Relaxed point defects in GeHg18S20 (P-42m)

Each is one defect in a periodic cell, named by the atoms that it adds and removes. Nearby atoms may have rearranged, and its site needn't be the most stable one. Unless it was free, the lattice is the bulk crystal's, which may come from another functional.

Ge in place of one Hg atom (Ge5Hg71S80, charge +2), loosely relaxed in r2SCAN+rVV10:
156
Lattice="11.7691 0 0 0 11.7691 0 0 0 28.6107" pbc="T T T"
Ge 0 0 0.002
Ge 5.885 5.884 0.001
S 1.41 1.41 1.026
S 7.29 1.409 1.012
S 4.477 4.476 1.029
S 10.36 4.479 1.012
S 1.411 7.289 1.011
S 7.293 7.293 1.028
S 4.481 10.359 1.012
S 10.36 10.359 1.026
Hg 2.962 0.008 2.456
Hg 5.887 2.938 2.468
Hg 0.01 2.962 2.458
Hg 2.937 5.885 2.469
Hg 8.83 5.882 2.468
Hg 5.884 8.832 2.469
Hg 11.762 8.808 2.457
Hg 8.807 11.759 2.458
S 4.368 1.521 3.998
S 10.219 1.55 3.955
S 7.421 4.348 3.987
S 1.524 4.365 4.001
S 4.35 7.419 3.987
S 10.248 7.403 3.997
S 1.553 10.218 3.954
S 7.405 10.245 4
Hg 0 -0.001 5.112
Hg 5.885 5.883 5.225
Hg 11.768 5.884 5.286
Hg 5.886 11.768 5.286
Hg 2.95 2.945 5.583
Hg 8.828 2.941 5.592
Hg 2.944 8.827 5.591
Hg 8.827 8.821 5.584
S 1.391 1.388 6.878
S 4.466 4.463 6.93
S 7.307 7.304 6.928
S 10.384 10.377 6.879
S 7.345 1.416 6.972
S 10.352 4.425 6.972
S 1.418 7.343 6.971
S 4.43 10.348 6.973
Hg 2.943 0.083 8.345
Hg 0.091 2.943 8.346
Hg 8.83 11.68 8.346
Hg 5.893 2.955 8.367
Hg 2.958 5.894 8.366
Hg 8.811 5.875 8.369
Hg 5.882 8.81 8.37
Hg 11.685 8.825 8.355
S 4.407 1.466 9.876
S 1.472 4.407 9.877
S 7.398 4.369 9.896
S 4.376 7.395 9.894
S 10.297 7.361 9.88
S 7.365 10.3 9.878
S 10.482 1.288 10.048
S 1.292 10.479 10.052
Hg 5.889 0.003 11.311
Hg 2.973 2.969 11.3
Hg 0.004 5.887 11.312
Hg 5.889 5.884 11.305
Hg 8.807 8.808 11.308
Ge 0.001 0 11.362
Hg 8.836 2.936 11.418
Hg 2.95 8.835 11.42
S 1.303 1.309 12.65
S 10.47 10.464 12.655
S 7.351 1.452 12.817
S 4.401 4.398 12.813
S 10.32 4.423 12.815
S 1.456 7.35 12.814
S 7.371 7.374 12.812
S 4.426 10.323 12.819
Hg 8.836 0.067 14.325
Hg 11.698 2.938 14.329
Hg 5.885 2.951 14.315
Hg 2.951 5.883 14.311
Hg 8.814 5.883 14.309
Hg 0.074 8.827 14.332
Hg 5.883 8.817 14.316
Hg 2.925 11.705 14.317
S 4.378 1.459 15.728
S 1.463 4.381 15.732
S 10.306 7.387 15.731
S 7.39 10.308 15.731
S 10.334 1.436 15.815
S 7.348 4.421 15.776
S 4.42 7.347 15.776
S 1.437 10.335 15.814
Hg 5.882 0.001 17.243
Hg 2.943 2.938 17.246
Hg -0.001 5.884 17.247
Hg 8.83 8.83 17.247
Hg 8.821 2.948 17.256
Hg 5.884 5.884 17.314
Hg 2.95 8.823 17.255
Hg 0.001 0 17.409
S 7.349 1.47 18.713
S 4.398 4.399 18.732
S 10.297 4.418 18.715
S 1.471 7.352 18.713
S 7.37 7.371 18.732
S 4.419 10.299 18.715
S 1.498 1.499 18.767
S 10.271 10.271 18.768
Hg 8.804 0.01 20.234
Hg 5.884 2.936 20.222
Hg 11.759 2.964 20.235
Hg 2.934 5.885 20.221
Hg 8.832 5.885 20.222
Hg 0.01 8.805 20.235
Hg 5.885 8.832 20.223
Hg 2.963 11.76 20.235
S 4.473 1.419 21.703
S 10.344 1.424 21.688
S 1.418 4.475 21.703
S 7.303 4.466 21.684
S 4.465 7.304 21.684
S 10.349 7.295 21.703
S 1.424 10.345 21.689
S 7.295 10.351 21.703
Hg 2.941 2.943 22.996
Hg 8.823 2.947 22.999
Hg 2.946 8.823 22.999
Hg 8.827 8.828 22.996
Hg -0.001 0.001 23.333
Hg 5.884 5.885 23.337
Hg 5.884 0.001 23.358
Hg 11.768 5.885 23.358
S 1.526 1.527 24.639
S 7.416 1.532 24.649
S 4.357 4.358 24.641
S 10.237 4.353 24.649
S 1.531 7.416 24.649
S 7.411 7.412 24.64
S 4.353 10.238 24.649
S 10.243 10.243 24.639
Hg 2.937 0 26.12
Hg 8.832 0.001 26.12
Hg -0.001 2.937 26.12
Hg 5.884 2.946 26.121
Hg 2.946 5.884 26.121
Hg 8.822 5.886 26.122
Hg 0.001 8.832 26.121
Hg 5.885 8.823 26.122
S 4.473 1.41 27.611
S 10.36 1.409 27.621
S 1.41 4.472 27.611
S 7.293 4.475 27.62
S 4.475 7.293 27.62
S 10.359 7.297 27.612
S 1.409 10.361 27.621
S 7.298 10.358 27.611
Ge 5.886 0 28.596
Ge 0 5.884 28.597
